Relaxed structures from a DFT study of the reaction As4(g) → As4* (adsorption of a growth species) on H-covered InP(001)-2×2; one H on each dimer

They can include metastable forms, forms that only their symmetry keeps from distorting, and reference structures, such as a clean host or a free molecule. Many lattices were held, and may come from another functional. Learned potentials proposed many of the starting structures, and made any amorphous part.

A slab (4 As, 16 H, 24 In and 32 P atoms), relaxed in r2SCAN+rVV10 with the first 28 atoms held:
76
Lattice="11.7716 0 0 0 11.7716 0 0 0 25" pbc="T T F"
H 0.703 0.703 6
H 6.588 0.703 6
H 2.24 2.24 6
H 8.126 2.24 6
H 5.183 5.183 6
H 11.069 5.183 6
H 0.703 6.588 6
H 6.588 6.588 6
H 2.24 8.126 6
H 8.126 8.126 6
H 5.183 11.069 6
H 11.069 11.069 6
P 1.472 1.472 6.929
P 7.357 1.472 6.929
P 4.414 4.414 6.929
P 10.3 4.414 6.929
P 1.472 7.357 6.929
P 7.357 7.357 6.929
P 4.414 10.3 6.929
P 10.3 10.3 6.929
In 2.943 0 8.4
In 8.829 0 8.4
In 0 2.943 8.4
In 5.886 2.943 8.4
In 2.943 5.886 8.4
In 8.829 5.886 8.4
In 0 8.829 8.4
In 5.886 8.829 8.4
P 4.467 1.454 9.879
P 10.237 1.562 9.878
P 7.452 4.346 9.865
P 1.454 4.464 9.868
P 10.351 7.339 9.882
P 4.353 7.447 9.878
P 1.564 10.234 9.865
P 7.339 10.351 9.866
In 0.036 0.021 11.145
In 5.925 5.906 11.143
In 3.007 3.016 11.222
In 8.889 8.903 11.221
In 5.943 0.037 11.48
In 8.887 3.015 11.539
In 0.039 5.904 11.483
In 3.009 8.91 11.534
P 1.511 1.503 12.543
P 7.395 7.389 12.544
P 4.491 4.464 12.598
P 10.352 10.371 12.598
P 1.515 7.397 13.048
P 7.406 1.516 13.072
P 10.356 4.467 13.105
P 4.487 10.368 13.088
In 9.126 -0.001 14.323
In 2.936 0.311 14.273
In 0.123 2.725 14.278
In 5.711 3.059 14.324
In 3.237 5.883 14.277
In 8.796 6.186 14.286
In 6.013 8.628 14.272
In 11.578 8.927 14.275
P 2.266 3.72 15.442
P 0.809 11.07 15.441
P 6.63 5.252 15.472
P 8.169 9.587 15.46
P 11.027 0.863 15.82
P 3.823 2.159 15.82
P 5.069 6.812 15.812
P 9.729 8.025 15.809
H 1.922 4.045 16.777
H 6.958 4.959 16.817
H 7.827 9.898 16.798
H 1.144 10.748 16.778
As 7.351 1.498 17.151
As 9.102 3.135 17.573
As 8.866 1.231 19.031
As 7.164 2.987 19.05

A slab (4 As, 16 H, 24 In and 32 P atoms), relaxed in r2SCAN+rVV10 with the first 28 atoms held:
76
Lattice="11.7716 0 0 0 11.7716 0 0 0 25" pbc="T T F"
H 0.703 0.703 6
H 6.588 0.703 6
H 2.24 2.24 6
H 8.126 2.24 6
H 5.183 5.183 6
H 11.069 5.183 6
H 0.703 6.588 6
H 6.588 6.588 6
H 2.24 8.126 6
H 8.126 8.126 6
H 5.183 11.069 6
H 11.069 11.069 6
P 1.472 1.472 6.929
P 7.357 1.472 6.929
P 4.414 4.414 6.929
P 10.3 4.414 6.929
P 1.472 7.357 6.929
P 7.357 7.357 6.929
P 4.414 10.3 6.929
P 10.3 10.3 6.929
In 2.943 0 8.4
In 8.829 0 8.4
In 0 2.943 8.4
In 5.886 2.943 8.4
In 2.943 5.886 8.4
In 8.829 5.886 8.4
In 0 8.829 8.4
In 5.886 8.829 8.4
P 4.465 1.453 9.882
P 10.239 1.561 9.878
P 7.45 4.349 9.864
P 1.451 4.467 9.869
P 10.351 7.339 9.882
P 4.351 7.447 9.876
P 1.563 10.234 9.862
P 7.339 10.35 9.869
In 0.036 0.019 11.145
In 5.92 5.906 11.141
In 3 3.015 11.221
In 8.888 8.901 11.223
In 5.928 0.022 11.485
In 8.895 3.025 11.532
In 0.048 5.916 11.488
In 2.991 8.894 11.531
P 1.504 1.502 12.546
P 7.387 7.389 12.544
P 4.468 4.482 12.596
P 10.376 10.348 12.6
P 7.407 1.516 13.05
P 10.366 4.474 13.104
P 1.515 7.395 13.072
P 4.463 10.347 13.089
In 9.129 0 14.279
In 2.912 0.291 14.275
In 0.125 2.729 14.288
In 5.697 3.048 14.278
In 3.227 5.867 14.321
In 8.803 6.193 14.275
In 5.987 8.607 14.274
In 11.586 8.931 14.323
P 8.12 9.625 15.424
P 2.296 3.674 15.454
P 6.668 5.204 15.459
P 0.762 11.109 15.483
P 10.971 0.9 15.83
P 3.858 2.117 15.8
P 5.108 6.764 15.836
P 9.675 8.063 15.802
H 1.964 3.977 16.796
H 7.008 4.88 16.795
H 7.781 9.952 16.76
H 1.097 10.793 16.821
As 1.671 7.471 17.127
As 11.642 5.883 17.517
As 1.811 5.941 18.996
As 0.163 7.751 19.011
